Relaxed point defects in Li2HgSiTe2S2 (C2)

Each is one defect in a periodic cell, named by the atoms that it adds and removes. Nearby atoms may have rearranged, and its site needn't be the most stable one. Unless it was free, the lattice is the bulk crystal's, which may come from another functional.

S in place of one Li atom (Hg6Li11S13Si6Te12, charge +3), loosely relaxed in r2SCAN:
48
Lattice="-3.9354 8.8601 -5.3645 3.9354 8.8601 5.3645 5.0502 0 -10.3942" pbc="T T T"
S 1.566 10.408 -13.982
Li 2.803 5.865 -12.259
Li 2.651 11.7 -12.066
Te 0.908 7.65 -11.405
Hg 5.004 8.986 -10.394
Hg 4.645 14.529 -10.186
Te 2.781 4.747 -9.684
Te 2.843 10.576 -9.587
Li 0.944 8.785 -8.835
S -0.948 10.317 -8.561
S 5.466 7.323 -8.381
S 5.487 13.097 -8.259
Si 3.766 6.185 -7.856
Si 3.811 0.176 -7.827
Si 3.716 12.031 -7.735
S 2.002 7.234 -7.265
S 2.034 13.203 -7.175
Li 0.066 11.806 -6.993
Li 0.125 5.782 -6.861
Li 6.494 8.908 -6.853
Te 4.724 4.699 -6.052
Te -2.018 7.787 -6.075
Te 4.555 10.607 -5.826
Hg 2.627 14.942 -5.271
Hg 2.559 3.216 -5.16
Hg 2.748 8.617 -5.238
Te 0.43 10.493 -4.495
Te 0.388 4.753 -4.359
Te 6.796 7.695 -4.36
S -1.807 9.159 -3.908
Li 4.985 5.78 -3.503
Li 4.906 11.753 -3.35
S 2.902 13.16 -3.168
S 3.135 7.275 -3.116
Si 1.211 0.504 -2.63
Si 1.392 6.205 -2.542
Si 1.269 12.043 -2.447
S -0.308 7.3 -2.012
S -0.488 13.117 -1.988
S 6.167 10.271 -1.87
Li 4.231 8.766 -1.5
Te 2.292 4.782 -0.666
Te 2.218 10.519 -0.725
Hg -0.11 3.502 -0.388
Te 4.376 7.579 1.156
Li 2.392 11.798 1.646
Li 2.316 5.859 1.88
S 3.398 10.386 3.306

S in place of one Li atom (Hg6Li11S13Si6Te12, charge -1), loosely relaxed in r2SCAN:
48
Lattice="-3.9354 8.8601 -5.3645 3.9354 8.8601 5.3645 5.0502 0 -10.3942" pbc="T T T"
S 1.506 10.261 -13.816
Li 2.456 5.973 -12.318
Li 2.703 11.679 -12.247
Te 0.632 7.713 -11.346
Hg 4.97 3.097 -10.345
Te 2.837 4.802 -9.701
Te 2.85 10.594 -9.668
Li 0.926 8.796 -8.842
S -0.985 10.297 -8.645
S 5.519 7.329 -8.354
S 5.427 13.214 -8.435
Si 3.724 0.366 -7.849
Si 3.777 6.223 -7.826
Si 3.735 12.101 -7.834
S 2.063 7.328 -7.22
S 2.001 13.166 -7.236
Li 0.051 5.964 -6.935
Li 0.174 11.582 -6.868
Li 6.583 8.861 -6.779
Te -1.766 7.884 -6.221
Te 4.701 4.668 -6.059
Te 4.65 10.638 -5.977
Hg 2.449 3.189 -5.229
Hg 2.444 9.067 -5.187
Hg 2.427 14.977 -5.23
Te 0.368 4.816 -4.411
Te 6.786 7.687 -4.304
Te 0.292 10.533 -4.269
Li 4.995 5.792 -3.541
Li 4.911 11.856 -3.497
S 3.102 7.247 -3.183
S 2.97 13.297 -3.209
S -1.356 7.541 -3.147
Si 1.202 0.357 -2.714
Si 1.263 12.164 -2.636
Si 1.495 6.058 -2.511
S -0.446 13.243 -1.994
S 5.928 10.318 -1.914
Li 4.057 8.831 -1.626
S -0.168 7.036 -1.548
Te 2.266 10.739 -0.776
Te 2.271 4.536 -0.684
Hg 0.1 15.093 -0.025
Hg 0.145 9.209 0.121
Te 4.171 7.702 0.865
Li 2.388 11.884 1.73
Li 2.383 5.84 1.765
S 3.422 10.332 3.251

S in place of one Li atom (Hg6Li11S13Si6Te12, charge -3), relaxed in r2SCAN:
48
Lattice="-3.9354 8.8601 -5.3645 3.9354 8.8601 5.3645 5.0502 0 -10.3942" pbc="T T T"
S 1.553 10.331 -13.7
Li 2.48 6.581 -13.311
Li 2.745 11.745 -12.142
Te 0.784 7.802 -11.34
Hg 5.014 3.176 -10.208
Hg 4.226 14.122 -10.107
Te 2.925 4.953 -9.682
Te 3.066 10.66 -9.529
Li 1.156 8.813 -8.808
S -0.878 10.152 -8.412
S 5.555 7.357 -8.217
Si 3.7 0.574 -7.665
Si 3.832 6.191 -7.71
S 5.726 13.077 -7.604
Si 3.92 12.041 -7.511
S 2.064 7.26 -7.154
S 2.115 13.125 -7.095
S 2.099 1.794 -7.003
Li 0.195 11.623 -6.76
Li 6.79 8.802 -6.596
Li -0.138 6.32 -6.409
Te 4.841 4.779 -5.843
Te 4.695 10.434 -5.733
Hg 2.605 14.979 -5.159
Hg 2.514 8.859 -5.082
Hg 2.728 3.214 -4.877
S -1.569 7.576 -4.865
Te 0.443 4.68 -4.352
Te 0.287 10.283 -4.389
Te 6.542 8.012 -3.97
Li 5.053 11.966 -3.446
Li 5.076 5.851 -3.289
S 2.996 13.22 -3.242
S 3.036 7.167 -3.056
Si 1.248 12.04 -2.886
Si 1.156 0.369 -2.792
S -0.521 13.082 -2.584
Si 1.289 6.124 -2.465
Li 4.227 9.031 -1.951
S -0.374 7.208 -1.833
Te 1.133 15.964 -1.478
Te 2.182 10.752 -0.866
Te 2.218 4.59 -0.696
Hg 0.131 8.995 -0.047
Te 4.298 7.862 0.56
Li 2.463 6.042 1.588
Li 2.35 11.866 1.676
S 3.473 10.43 3.221

S in place of one Li atom (Hg6Li11S13Si6Te12, charge +2, atomic moments summing to 0.6 μB), loosely relaxed in r2SCAN:
48
Lattice="-3.9354 8.8601 -5.3645 3.9354 8.8601 5.3645 5.0502 0 -10.3942" pbc="T T T"
S 1.44 10.295 -13.981
Li 2.688 6.045 -12.271
Li 2.589 11.57 -12.253
Te 0.797 7.82 -11.432
Hg 4.837 3.153 -10.456
Hg 4.867 14.91 -10.395
Hg 5.101 9.343 -9.881
Te 2.759 4.858 -9.765
Te 2.764 10.705 -9.567
Li 0.909 8.819 -8.839
S -1.015 10.303 -8.617
S 5.502 7.287 -8.368
S 5.398 13.305 -8.332
Si 3.71 0.365 -7.919
Si 3.753 6.181 -7.867
Si 3.705 12.164 -7.741
S 2.047 7.303 -7.264
Li 0.146 5.836 -6.981
S 1.958 13.16 -7.042
Li -0.036 11.704 -6.942
Li 6.595 8.789 -6.788
Te -1.903 7.653 -6.262
Te 4.68 4.645 -6.094
Te 4.765 10.694 -5.973
Hg 2.482 3.11 -5.327
Hg 2.989 8.721 -5.337
Hg 2.593 15.063 -5.339
Te 0.327 4.771 -4.456
Te 6.688 7.663 -4.305
Te 0.665 10.38 -4.287
Li 5.02 5.655 -3.507
Li 4.893 11.836 -3.462
S 3.184 7.195 -3.214
S -0.863 8.757 -3.243
S 2.896 13.194 -3.168
Si 1.176 0.415 -2.671
Si 1.471 6.094 -2.685
Si 1.289 12.097 -2.39
S -0.068 7.429 -1.851
S 5.898 10.268 -1.922
S -0.514 13.083 -1.949
Li 4.067 8.742 -1.546
Te 2.093 4.69 -0.714
Te 2.23 10.619 -0.591
Te 4.278 7.573 1.033
Li 2.354 5.776 1.83
Li 2.316 11.922 1.834
S 3.377 10.315 3.267

S in place of one Li atom (Hg6Li11S13Si6Te12, charge -2, atomic moments summing to 0.6 μB), relaxed in r2SCAN:
48
Lattice="-3.9354 8.8601 -5.3645 3.9354 8.8601 5.3645 5.0502 0 -10.3942" pbc="T T T"
S 1.535 10.244 -13.761
Li 2.615 6.666 -13.236
Li 2.71 11.604 -12.181
Te 0.747 7.718 -11.374
Hg 4.101 14.464 -10.334
Hg 5.028 3.189 -10.194
Te 2.909 4.93 -9.683
Te 2.953 10.595 -9.568
Li 1.067 8.735 -8.815
S -0.892 10.156 -8.426
S 5.577 7.347 -8.239
S 5.484 13.24 -8.214
Si 3.698 0.487 -7.702
Si 3.845 6.207 -7.735
Si 3.813 12.089 -7.686
S 2.128 7.312 -7.122
S 2.035 13.13 -7.144
Li 6.705 8.862 -6.681
Li 0.16 11.594 -6.739
Li 0.048 6.319 -6.313
Te 4.844 4.719 -5.918
Te 4.741 10.617 -5.867
Hg 2.568 14.91 -5.151
Hg 2.59 8.986 -5.095
Hg 2.719 3.168 -4.953
S -1.398 7.602 -4.804
Te 0.489 4.655 -4.275
Te 0.334 10.341 -4.302
Te 6.519 7.961 -4.079
Li 4.974 5.815 -3.353
Li 5.051 11.948 -3.431
S 3.017 13.222 -3.178
S 3.053 7.211 -3.051
Si 1.157 0.378 -2.761
Si 1.305 12.038 -2.748
Si 1.337 6.14 -2.412
S -0.501 13.034 -2.318
S -0.323 7.21 -1.756
Li 4.114 8.983 -1.77
S 5.999 10.53 -1.694
Te 1.355 15.985 -1.434
Te 2.216 10.736 -0.757
Te 2.257 4.595 -0.628
Hg 0.125 9.035 0.015
Te 4.278 7.782 0.672
Li 2.472 5.946 1.724
Li 2.356 11.895 1.743
S 3.466 10.407 3.268

S in place of one Hg atom (Hg5Li12S13Si6Te12, charge +2), loosely relaxed in r2SCAN:
48
Lattice="-3.9354 8.8601 -5.3645 3.9354 8.8601 5.3645 5.0502 0 -10.3942" pbc="T T T"
S 1.556 10.137 -13.571
Li 2.531 5.947 -12.324
Li 2.732 11.744 -12.205
Te 0.589 7.573 -11.185
Te 3.142 4.904 -9.702
Te 2.829 10.568 -9.703
Li 0.975 8.821 -8.756
S -0.949 10.269 -8.562
S 5.413 13.187 -8.398
S 5.612 7.392 -8.336
Si 3.705 12.043 -7.855
Si 3.773 0.24 -7.701
Si 3.928 6.319 -7.687
S 1.933 13.09 -7.268
S 2.108 7.273 -7.221
Li 0.148 5.844 -6.965
Li -0.091 11.751 -6.858
Li 6.65 8.831 -6.734
Te -1.756 7.67 -6.164
Te 4.758 4.714 -5.965
Te 4.705 10.626 -6.009
Hg 2.527 3.117 -5.199
Hg 2.525 9.078 -5.206
Hg 2.536 14.523 -5.2
Te 0.291 4.719 -4.428
Te 0.352 10.626 -4.392
Te 6.803 7.671 -4.234
Li -1.597 8.837 -3.664
Li 5.145 11.748 -3.538
Li 4.902 5.849 -3.431
S 2.942 7.281 -3.181
S 3.119 13.086 -3.129
Si 1.279 0.24 -2.694
Si 1.124 6.327 -2.713
Si 1.347 12.038 -2.545
S -0.563 7.395 -2.066
S -0.359 13.184 -2.001
S 6 10.266 -1.833
Li 4.078 8.817 -1.638
Te 1.922 4.921 -0.699
Te 2.223 10.568 -0.696
S 0.013 3.62 0.002
Hg 0 9.075 -0.003
Hg 0.001 14.944 -0.003
Te 4.472 7.569 0.79
Li 2.321 11.745 1.809
Li 2.526 5.951 1.931
S 3.493 10.134 3.173

S in place of one Hg atom (Hg5Li12S13Si6Te12, charge +1, atomic moments summing to 0.6 μB), loosely relaxed in r2SCAN:
48
Lattice="-3.9354 8.8601 -5.3645 3.9354 8.8601 5.3645 5.0502 0 -10.3942" pbc="T T T"
S 1.566 10.141 -13.576
Li 2.553 5.945 -12.322
Li 2.703 11.745 -12.198
Te 0.644 7.576 -11.212
Te 3.14 4.922 -9.714
Te 2.828 10.583 -9.683
Li 0.975 8.813 -8.771
S -0.953 10.26 -8.561
S 5.429 13.182 -8.397
S 5.591 7.391 -8.317
Si 3.72 12.051 -7.834
Si 3.786 0.243 -7.715
Si 3.905 6.3 -7.686
S 1.95 13.101 -7.256
S 2.097 7.276 -7.215
Li 0.133 5.838 -6.945
Li -0.087 11.758 -6.863
Li 6.654 8.822 -6.701
Te -1.753 7.649 -6.189
Te 4.739 4.7 -5.961
Te 4.706 10.619 -6
Hg 2.527 3.101 -5.199
Hg 2.525 9.084 -5.204
Hg 2.531 14.61 -5.199
Te 0.313 4.702 -4.435
Te 0.347 10.62 -4.398
Te 6.803 7.65 -4.208
Li -1.603 8.826 -3.697
Li 4.917 5.84 -3.453
Li 5.142 11.754 -3.534
S 2.954 7.281 -3.188
S 3.104 13.097 -3.142
Si 1.266 0.244 -2.681
Si 1.148 6.304 -2.713
Si 1.333 12.049 -2.564
S -0.54 7.392 -2.083
S -0.376 13.18 -2.002
S 6.004 10.258 -1.835
Li 4.077 8.81 -1.626
Te 1.926 4.933 -0.685
Te 2.225 10.581 -0.715
S 0.014 3.619 0.004
Hg 0 9.07 -0.002
Hg 0.001 14.947 -0.002
Te 4.413 7.576 0.816
Li 2.349 11.745 1.8
Li 2.503 5.947 1.928
S 3.483 10.14 3.177

S in place of one Si atom (Hg6Li12S13Si5Te12, charge +2), loosely relaxed in r2SCAN:
48
Lattice="-3.9354 8.8601 -5.3645 3.9354 8.8601 5.3645 5.0502 0 -10.3942" pbc="T T T"
S 1.455 10.585 -13.699
Li 2.938 5.677 -12.54
Li 2.697 11.882 -12.048
Te 1.27 6.983 -10.82
Hg 4.943 9.184 -10.494
Hg 4.934 14.784 -10.535
Te 2.8 4.98 -9.647
Te 2.755 10.676 -9.636
Li 1.062 8.765 -8.727
S 5.48 7.459 -8.563
S 5.475 13.147 -8.499
S -0.919 10.149 -8.421
S 3.791 0.549 -7.786
Si 3.784 6.484 -7.808
Si 3.786 12.084 -7.792
S 2.1 13.152 -7.087
S 2.09 7.453 -7.039
Li 0.12 5.969 -6.919
Li 6.505 8.764 -6.87
Li 0.153 11.742 -6.871
Te 4.774 4.972 -5.976
Te -1.917 7.63 -6.01
Te 4.813 10.669 -5.951
Hg 2.635 9.164 -5.1
Hg 2.647 14.799 -5.056
Hg 2.125 2.821 -4.891
Te 6.308 6.968 -4.79
Te 0.353 4.814 -4.413
Te 0.357 10.593 -4.431
Li -1.661 8.95 -3.576
Li 4.899 11.883 -3.544
Li 4.65 5.667 -3.071
S 3.014 7.383 -3.118
S 3.009 13.181 -3.039
Si 1.261 0.158 -2.593
Si 1.265 6.33 -2.593
Si 1.271 12.064 -2.603
S -0.469 13.18 -2.167
S -0.479 7.395 -2.077
S 6.127 10.585 -1.877
Li 4.19 8.941 -1.617
Te 2.171 4.813 -0.768
Te 2.184 10.6 -0.769
Hg 0.391 2.822 -0.295
Te 4.44 7.633 0.823
Li 2.4 5.974 1.734
Li 2.37 11.736 1.685
S 3.439 10.145 3.238

S in place of one Si atom (Hg6Li12S13Si5Te12, charge +1, atomic moments summing to 0.6 μB), loosely relaxed in r2SCAN:
48
Lattice="-3.9354 8.8601 -5.3645 3.9354 8.8601 5.3645 5.0502 0 -10.3942" pbc="T T T"
S 1.506 10.506 -13.669
Li 2.784 5.753 -12.3
Li 2.708 11.845 -12.04
Te 1.048 7.368 -11.045
Te 2.944 4.79 -9.637
Te 2.803 10.668 -9.61
Li 1.043 8.764 -8.764
S 5.531 7.43 -8.585
S -0.931 10.16 -8.413
S 5.512 13.173 -8.437
Si 3.845 6.384 -7.898
S 3.77 0.549 -7.802
Si 3.812 12.092 -7.773
S 2.128 7.365 -7.154
S 2.111 13.142 -7.078
Li 0.129 5.939 -6.978
Li 6.567 8.77 -6.898
Li 0.177 11.71 -6.875
Te 4.826 4.973 -5.978
Te -1.884 7.617 -6.017
Te 4.793 10.617 -5.954
Hg 2.606 9.088 -5.181
Hg 2.644 14.94 -5.097
Hg 2.111 2.804 -4.907
Te 6.338 6.964 -4.796
Te 0.365 4.826 -4.44
Te 0.361 10.549 -4.428
Li -1.662 8.879 -3.556
Li 4.924 11.891 -3.563
Li 4.658 5.652 -3.072
S 3.015 7.377 -3.138
S 3.003 13.2 -3.129
Si 1.289 6.292 -2.576
Si 1.292 12.063 -2.635
Si 1.232 0.216 -2.531
S -0.451 13.16 -2.158
S -0.466 7.347 -2.056
S 6.081 10.553 -1.88
Li 4.166 8.904 -1.587
Te 2.219 4.751 -0.811
Te 2.201 10.628 -0.771
Hg 0.056 3.146 -0.083
Hg -0.083 9.156 -0.123
Hg -0.079 14.777 -0.116
Te 4.354 7.672 0.904
Li 2.404 5.905 1.694
Li 2.416 11.759 1.728
S 3.462 10.233 3.353

Te in place of one Li atom (Hg6Li11S12Si6Te13, charge +1), loosely relaxed in r2SCAN:
48
Lattice="-3.9354 8.8601 -5.3645 3.9354 8.8601 5.3645 5.0502 0 -10.3942" pbc="T T T"
Li 2.742 5.88 -12.199
Li 2.658 11.715 -12.076
Te 0.821 7.772 -11.402
Hg 5.201 9.241 -9.961
Te 2.847 4.745 -9.668
Te 2.85 10.653 -9.52
Li 0.957 8.785 -8.824
S -0.985 10.255 -8.709
S 5.297 1.684 -8.485
S 5.571 7.262 -8.293
S 5.472 13.255 -8.341
Si 3.73 0.379 -7.854
Si 3.815 6.166 -7.802
Si 3.771 12.143 -7.734
S 2.057 7.243 -7.274
Li 0.057 5.82 -7.054
Li 0.09 11.614 -7.058
S 2.016 13.177 -7.126
Li 6.575 8.813 -6.724
Te -1.737 7.742 -6.331
Te 4.686 4.697 -5.954
Te 4.674 10.627 -5.913
Hg 2.472 3.17 -5.272
Hg 2.654 8.834 -5.275
Hg 2.515 14.987 -5.303
Te 0.325 4.794 -4.451
Te 6.831 7.668 -4.271
Te 0.334 10.426 -4.339
Li 5.007 5.811 -3.445
Li 4.901 11.794 -3.446
S 2.889 13.148 -3.285
S 3.08 7.253 -3.214
Si 1.238 0.286 -2.766
Te -1.567 8.945 -2.785
Si 1.416 6.1 -2.604
Si 1.21 12.104 -2.532
S -0.493 13.203 -1.983
S 5.931 10.277 -1.874
Li 4.029 8.822 -1.663
S -0.13 7.135 -1.573
Te 2.252 4.569 -0.788
Te 2.218 10.658 -0.737
Hg -0.132 3.195 -0.349
Hg 0.11 15.037 -0.023
Te 4.256 7.65 0.787
Li 2.439 5.804 1.703
Li 2.365 11.849 1.727
S 3.421 10.229 3.183

Te in place of one Li atom (Hg6Li11S12Si6Te13, charge +3), loosely relaxed in r2SCAN:
48
Lattice="-3.9354 8.8601 -5.3645 3.9354 8.8601 5.3645 5.0502 0 -10.3942" pbc="T T T"
Li 2.721 5.814 -12.198
Li 2.523 11.76 -12.095
Te 0.865 7.752 -11.473
Hg 4.698 14.689 -10.258
Hg 5.029 9.144 -10.136
Te 2.727 4.766 -9.655
Te 2.771 10.646 -9.58
Li 0.94 8.766 -8.845
S 5.279 1.689 -8.556
S -0.953 10.271 -8.575
S 5.47 7.278 -8.393
S 5.465 13.164 -8.322
Si 3.717 0.346 -7.863
Si 3.735 6.192 -7.833
Si 3.732 12.076 -7.738
S 2 7.278 -7.247
S 2.032 13.189 -7.105
Li 0.053 11.769 -7.034
Li 0.18 5.732 -6.925
Li 6.562 8.814 -6.84
Te -1.942 7.608 -6.136
Te 4.661 4.746 -5.989
Te 4.693 10.621 -5.917
Hg 2.517 3.133 -5.274
Hg 2.841 8.722 -5.282
Hg 2.649 14.995 -5.322
Te 0.514 10.532 -4.484
Te 0.362 4.692 -4.41
Te 6.736 7.715 -4.32
Te -1.596 8.87 -3.527
Li 4.991 5.785 -3.44
Li 4.843 11.725 -3.395
S 3.105 7.261 -3.176
S 2.883 13.161 -3.173
Si 1.227 0.447 -2.621
Si 1.427 6.107 -2.634
Si 1.242 12.073 -2.441
S -0.533 13.106 -1.967
S -0.27 7.193 -1.92
S 5.937 10.23 -1.825
Li 4.092 8.696 -1.47
Te 2.24 4.715 -0.718
Te 2.178 10.532 -0.701
Hg -0.162 3.431 -0.307
Te 4.385 7.538 1.15
Li 2.36 11.775 1.724
Li 2.331 5.801 1.833
S 3.423 10.32 3.333

Te in place of one Li atom (Hg6Li11S12Si6Te13, charge -1), relaxed in r2SCAN:
48
Lattice="-3.9354 8.8601 -5.3645 3.9354 8.8601 5.3645 5.0502 0 -10.3942" pbc="T T T"
S 1.387 10.325 -13.8
Li 2.639 5.93 -12.236
Li 2.802 11.473 -12.151
Te 0.66 7.591 -11.324
Hg 5.082 9.249 -10.099
Te 2.827 4.706 -9.635
Te 2.784 10.66 -9.476
Li 0.89 8.737 -8.828
S -1.043 10.227 -8.705
S 5.49 13.235 -8.421
S 5.48 7.277 -8.293
Si 3.698 0.268 -7.815
Si 3.751 6.161 -7.778
Si 3.748 12.209 -7.745
S 2.035 7.277 -7.209
Li 0.302 11.679 -7.18
S 2.062 13.33 -7.196
Li -0.021 5.987 -6.903
Li 6.577 8.846 -6.784
Te -1.816 7.909 -6.18
Te 4.702 4.605 -6.022
Te 4.724 10.691 -5.948
Hg 2.467 3.093 -5.305
Hg 2.532 9.045 -5.256
Hg 2.396 15.101 -5.033
Te 0.426 10.73 -4.615
Te 0.344 4.752 -4.477
Te 6.801 7.655 -4.328
Li 4.99 5.81 -3.553
Li 4.875 11.782 -3.42
S 3.052 7.224 -3.268
S 2.972 13.27 -3.118
Si 1.141 0.317 -2.721
Si 1.244 12.126 -2.697
Si 1.443 6.03 -2.598
Te -1.575 8.523 -2.608
S -0.485 13.159 -2.028
S 5.875 10.173 -1.866
Li 3.985 8.696 -1.61
S -0.08 6.878 -1.413
Te 2.142 10.589 -0.867
Te 2.326 4.475 -0.823
Hg -0.068 3.169 -0.159
Hg 0.101 15.012 -0.046
Te 4 7.676 0.924
Li 2.356 11.806 1.608
Li 2.286 5.714 1.724
S 3.385 10.345 3.227

Te in place of one Li atom (Hg6Li11S12Si6Te13, charge -3), loosely relaxed in r2SCAN:
48
Lattice="-3.9354 8.8601 -5.3645 3.9354 8.8601 5.3645 5.0502 0 -10.3942" pbc="T T T"
S 1.41 10.196 -13.792
Li 2.766 11.727 -12.4
Li 2.362 5.693 -12.15
Te 0.694 7.674 -11.397
Hg 4.755 3.03 -10.296
Te 2.799 10.836 -9.709
Te 2.642 4.697 -9.454
Li 1.091 8.795 -8.887
S -0.88 10.218 -8.724
S 5.389 13.61 -8.745
S 5.43 7.374 -8.581
Si 3.847 12.369 -8.004
Si 3.635 0.312 -7.845
Si 3.708 6.335 -7.839
S 2.065 13.259 -7.232
S 2.128 7.506 -7.136
Li 6.547 8.864 -7.031
Li 0.402 11.447 -7.004
Li 0.183 6.054 -6.885
Te 5.065 11.039 -6.365
Te -1.77 7.912 -6.16
Te 4.782 4.771 -6.123
Hg 2.659 3.126 -5.388
Hg 2.466 14.967 -5.215
Te 0.468 4.579 -4.512
Te 6.54 7.825 -4.375
Hg 3.199 9.368 -4.245
Te 0.301 10.76 -4.223
Li 4.934 5.761 -3.53
Li 4.646 11.59 -3.542
S 2.962 13.354 -3.158
Si 1.293 0.322 -2.734
S 3.013 6.807 -2.684
Te -0.499 8.246 -2.721
Si 1.208 12.31 -2.529
Si 1.424 5.522 -2.393
S -0.516 13.464 -2.055
S 5.873 10.253 -1.837
Li 3.794 8.883 -1.618
S -0.378 6.074 -1.44
Te 2.256 3.996 -0.622
Te 2.153 10.925 -0.633
Hg -0.166 15.387 -0.25
Hg -0.091 9.275 -0.197
Te 4.228 7.697 0.826
Li 2.289 5.827 1.49
Li 2.216 11.98 1.925
S 3.478 10.262 3.172

Te in place of one Li atom (Hg6Li11S12Si6Te13, charge +2, atomic moments summing to 0.6 μB), loosely relaxed in r2SCAN:
48
Lattice="-3.9354 8.8601 -5.3645 3.9354 8.8601 5.3645 5.0502 0 -10.3942" pbc="T T T"
Li 2.71 5.827 -12.204
Li 2.561 11.748 -12.106
Te 0.831 7.758 -11.457
Hg 4.95 14.887 -10.365
Hg 5.117 9.178 -10.045
Te 2.77 4.749 -9.665
Te 2.803 10.639 -9.57
Li 0.951 8.765 -8.848
S -0.98 10.224 -8.624
S 5.26 1.688 -8.536
S 5.451 13.21 -8.35
S 5.511 7.255 -8.338
Si 3.702 0.362 -7.876
Si 3.761 6.168 -7.82
Si 3.738 12.108 -7.754
S 2.021 7.261 -7.26
S 2.008 13.164 -7.112
Li 0.122 5.774 -6.959
Li 0.059 11.665 -7.029
Li 6.548 8.795 -6.772
Te -1.856 7.641 -6.194
Te 4.655 4.711 -5.968
Te 4.681 10.629 -5.928
Hg 2.488 3.115 -5.253
Hg 2.763 8.769 -5.277
Hg 2.567 14.986 -5.323
Te 0.327 4.723 -4.424
Te 0.434 10.475 -4.398
Te 6.759 7.672 -4.293
Li 4.984 5.777 -3.434
Li 4.85 11.765 -3.425
S 3.078 7.244 -3.19
S 2.879 13.179 -3.212
Te -1.578 8.949 -3.066
Si 1.216 0.33 -2.67
Si 1.41 6.083 -2.615
Si 1.219 12.1 -2.49
S -0.527 13.156 -1.975
S 5.915 10.252 -1.858
S -0.22 7.146 -1.731
Li 4.042 8.764 -1.574
Te 2.237 4.62 -0.748
Te 2.192 10.611 -0.712
Hg -0.171 3.298 -0.338
Te 4.303 7.598 0.94
Li 2.343 11.8 1.744
Li 2.388 5.802 1.76
S 3.404 10.245 3.264

Te in place of one Li atom (Hg6Li11S12Si6Te13, charge -2, atomic moments summing to 0.6 μB), loosely relaxed in r2SCAN:
48
Lattice="-3.9354 8.8601 -5.3645 3.9354 8.8601 5.3645 5.0502 0 -10.3942" pbc="T T T"
S 1.417 10.246 -13.799
Li 2.693 11.715 -12.287
Li 2.385 5.732 -12.128
Te 0.712 7.712 -11.398
Hg 4.796 3.042 -10.34
Te 2.773 10.786 -9.621
Te 2.681 4.692 -9.48
Li 1.019 8.772 -8.841
S -0.939 10.229 -8.731
S 5.434 7.392 -8.558
S 5.427 13.456 -8.627
Si 3.664 0.314 -7.875
Si 3.794 12.317 -7.905
Si 3.736 6.318 -7.849
S 2.044 13.3 -7.209
S 2.123 7.461 -7.139
Li 0.341 11.527 -7.081
Li 6.522 8.863 -6.973
Li 0.167 6.049 -6.86
Te -1.774 7.924 -6.155
Te 4.914 10.939 -6.18
Te 4.758 4.766 -6.094
Hg 2.609 3.106 -5.419
Hg 2.474 15.041 -5.213
Hg 3.029 9.12 -4.681
Te 0.465 4.608 -4.484
Te 6.639 7.758 -4.382
Te 0.52 10.73 -4.35
Li 4.929 5.808 -3.529
Li 4.666 11.674 -3.478
S 2.982 13.405 -3.165
S 2.982 6.952 -2.803
Si 1.248 0.331 -2.72
Te -0.53 8.312 -2.748
Si 1.264 12.306 -2.563
Si 1.42 5.621 -2.398
S -0.503 13.36 -2.047
S 5.857 10.219 -1.893
Li 3.847 8.845 -1.603
S -0.36 6.186 -1.423
Te 2.228 10.896 -0.695
Te 2.278 4.104 -0.615
Hg -0.09 9.356 -0.22
Hg -0.05 15.247 -0.176
Te 4.183 7.69 0.862
Li 2.273 5.828 1.587
Li 2.316 11.946 1.833
S 3.436 10.278 3.208

Te in place of one Si atom (Hg6Li12S12Si5Te13, charge +2), loosely relaxed in r2SCAN:
48
Lattice="-3.9354 8.8601 -5.3645 3.9354 8.8601 5.3645 5.0502 0 -10.3942" pbc="T T T"
S 1.655 10.477 -13.752
Li 2.972 5.647 -12.454
Li 2.694 11.893 -12.082
Te 1.246 7.03 -10.861
Hg 4.926 9.217 -10.477
Hg 4.957 14.804 -10.516
Te 2.831 4.966 -9.591
Te 2.746 10.722 -9.639
Li 1.069 8.789 -8.752
S 5.481 7.505 -8.562
S 5.483 13.186 -8.475
S -0.927 10.147 -8.439
Te 3.782 0.154 -7.801
Si 3.791 6.507 -7.81
Si 3.785 12.12 -7.791
S 2.095 7.493 -7.053
S 2.092 13.193 -7.109
Li 0.172 5.967 -6.95
Li 6.501 8.794 -6.856
Li 0.167 11.753 -6.906
Te 4.761 4.977 -6.03
Te -1.864 7.617 -6.029
Te 4.817 10.71 -5.951
Hg 2.647 9.19 -5.123
Hg 2.624 14.821 -5.071
Hg 2.051 2.802 -4.874
Te 6.321 7.012 -4.773
Te 0.392 10.639 -4.452
Te 0.323 4.832 -4.418
Li -1.501 8.913 -3.619
Li 4.903 11.889 -3.51
Li 4.626 5.642 -3.161
S 3.007 7.378 -3.148
S 3.012 13.212 -3.053
Si 1.261 0.152 -2.579
Si 1.268 6.33 -2.593
Si 1.273 12.104 -2.603
S -0.466 13.21 -2.153
S -0.467 7.39 -2.053
S 5.912 10.469 -1.821
Li 4.025 8.895 -1.567
Te 2.196 4.828 -0.767
Te 2.151 10.647 -0.746
Hg 0.441 2.835 -0.296
Te 4.396 7.621 0.861
Li 2.355 11.743 1.724
Li 2.351 5.971 1.763
S 3.449 10.151 3.271
